Relaxed surfaces of Ca2PtSi3 (Fmmm)

Miller indices refer to the conventional cell with roughly a = 8.2 Å, b = 8.5 Å, c = 14.2 Å. A slab's termination, or an adsorbate's site, needn't be the most stable one. Unless it was free, the lattice is the bulk crystal's, which may come from another functional.

A (111) slab (8 Ca, 4 Pt and 12 Si atoms), relaxed in r2SCAN:
24
Lattice="5.9484 0 0 -2.7947 7.6556 0 0 0 24.149" pbc="T T F"
Si 0.028 2.167 7.629
Si -1.367 6.008 7.641
Ca 3.037 3.284 8.003
Ca 1.642 7.096 7.983
Si 1.501 0.544 8.362
Pt 0.07 4.353 8.376
Pt 2.883 1.046 10.218
Si 1.414 4.849 10.213
Ca -0.142 2.1 10.743
Ca -1.533 5.962 10.719
Si 2.801 3.188 11.161
Si 1.404 7.011 11.162
Si 4.185 3.696 12.987
Si 2.789 7.518 12.988
Ca 2.578 0.95 13.406
Ca 1.174 4.745 13.43
Pt -0.448 2.005 13.931
Si -1.773 5.857 13.936
Si 0.935 2.507 15.787
Pt -0.429 6.353 15.773
Ca 2.552 7.422 16.147
Ca 3.947 3.61 16.166
Si 2.408 0.884 16.52
Si 1.008 4.698 16.508

A (111) slab (8 Ca, 4 Pt and 12 Si atoms), relaxed in r2SCAN:
24
Lattice="5.9484 0 0 -2.7947 7.6556 0 0 0 24.141" pbc="T T F"
Si 1.317 4.807 7.484
Pt 2.914 1.057 7.875
Ca -0.121 2.124 8.031
Ca -1.487 5.95 7.975
Si 2.792 3.301 8.353
Si 1.481 6.921 8.359
Si 4.221 3.69 10.209
Si 2.819 7.534 10.208
Ca 2.63 0.955 10.723
Ca 1.212 4.773 10.748
Si -1.743 5.868 11.146
Pt -0.338 2.032 11.155
Si 1.025 2.535 12.995
Pt -0.38 6.372 12.986
Ca 4.018 3.631 13.393
Ca 2.601 7.448 13.418
Si 2.411 0.87 13.933
Si 1.01 4.713 13.932
Si 3.749 1.483 15.782
Si 2.439 5.102 15.788
Ca -0.597 6.28 16.11
Ca 0.769 2.453 16.166
Pt 2.316 7.347 16.266
Si 3.913 3.596 16.657

A (010) slab (12 Ca, 6 Pt and 18 Si atoms), relaxed in r2SCAN:
36
Lattice="8.1497 0 0 -4.0702 7.0606 0 0 0 28.0138" pbc="T T F"
Ca 4.075 0 7.898
Ca 2.04 3.53 7.904
Si 6.116 1.23 9.648
Si -2.037 5.831 9.648
Si 1.958 1.128 9.682
Pt 4.02 2.319 9.674
Si -0.041 2.379 9.667
Pt 0.06 4.742 9.674
Si 4.12 4.682 9.667
Si 2.121 5.933 9.682
Ca -2.035 3.53 11.841
Ca 2.04 3.53 11.825
Ca 0 0 11.908
Ca 4.075 0 11.857
Si 2.043 1.179 14.007
Pt 6.111 1.179 14.007
Si -0.001 2.362 14.007
Si 4.076 2.356 14.007
Si 0.004 4.705 14.007
Si 4.08 4.699 14.007
Pt -2.031 5.881 14.007
Si 2.036 5.881 14.007
Ca 0 0 16.105
Ca 4.075 0 16.157
Ca -2.035 3.53 16.172
Ca 2.04 3.53 16.188
Si 1.958 1.128 18.331
Pt 4.02 2.319 18.34
Si -0.041 2.379 18.347
Pt 0.06 4.742 18.34
Si 4.12 4.682 18.347
Si 2.121 5.933 18.331
Si 6.116 1.23 18.366
Si -2.037 5.831 18.366
Ca 4.075 0 20.116
Ca 2.04 3.53 20.11

A (110) slab (16 Ca, 8 Pt and 24 Si atoms), relaxed in r2SCAN:
48
Lattice="5.9484 0 0 0 14.1131 0 0 0 26.8995" pbc="T T F"
Si 4.581 5.929 7.617
Ca 1.6 7.057 7.586
Si 4.581 8.184 7.617
Ca 3.021 3.531 9.023
Pt 0.063 4.661 8.956
Pt 0.063 9.452 8.956
Ca 3.021 10.582 9.023
Si 0.01 2.34 9.057
Si 0.01 11.773 9.057
Si 1.469 1.193 10.412
Si 1.469 12.92 10.412
Ca 4.42 0 10.481
Si 1.364 5.863 10.461
Ca 4.378 7.057 10.514
Si 1.364 8.25 10.461
Pt 2.854 2.343 11.946
Si 2.786 4.696 11.948
Si 2.786 9.417 11.948
Pt 2.854 11.77 11.946
Ca 5.792 3.52 12.004
Ca 5.792 10.593 12.004
Ca 1.284 0 13.399
Si 4.16 5.888 13.442
Si 4.16 8.225 13.442
Si 4.224 1.168 13.457
Ca 1.152 7.057 13.5
Si 4.224 12.945 13.457
Ca 2.592 3.537 14.896
Ca 2.592 10.576 14.896
Si 5.598 2.361 14.951
Pt 5.53 4.714 14.953
Pt 5.53 9.399 14.953
Si 5.598 11.752 14.951
Ca 4.006 0 16.385
Si 1.071 1.194 16.438
Ca 3.964 7.057 16.418
Si 1.071 12.919 16.438
Si 0.966 5.863 16.487
Si 0.966 8.25 16.487
Si 2.426 4.716 17.843
Si 2.426 9.397 17.843
Pt 2.373 2.395 17.943
Ca 5.363 3.525 17.877
Ca 5.363 10.588 17.877
Pt 2.373 11.718 17.943
Ca 0.835 0 19.313
Si 3.803 1.128 19.283
Si 3.803 12.985 19.283
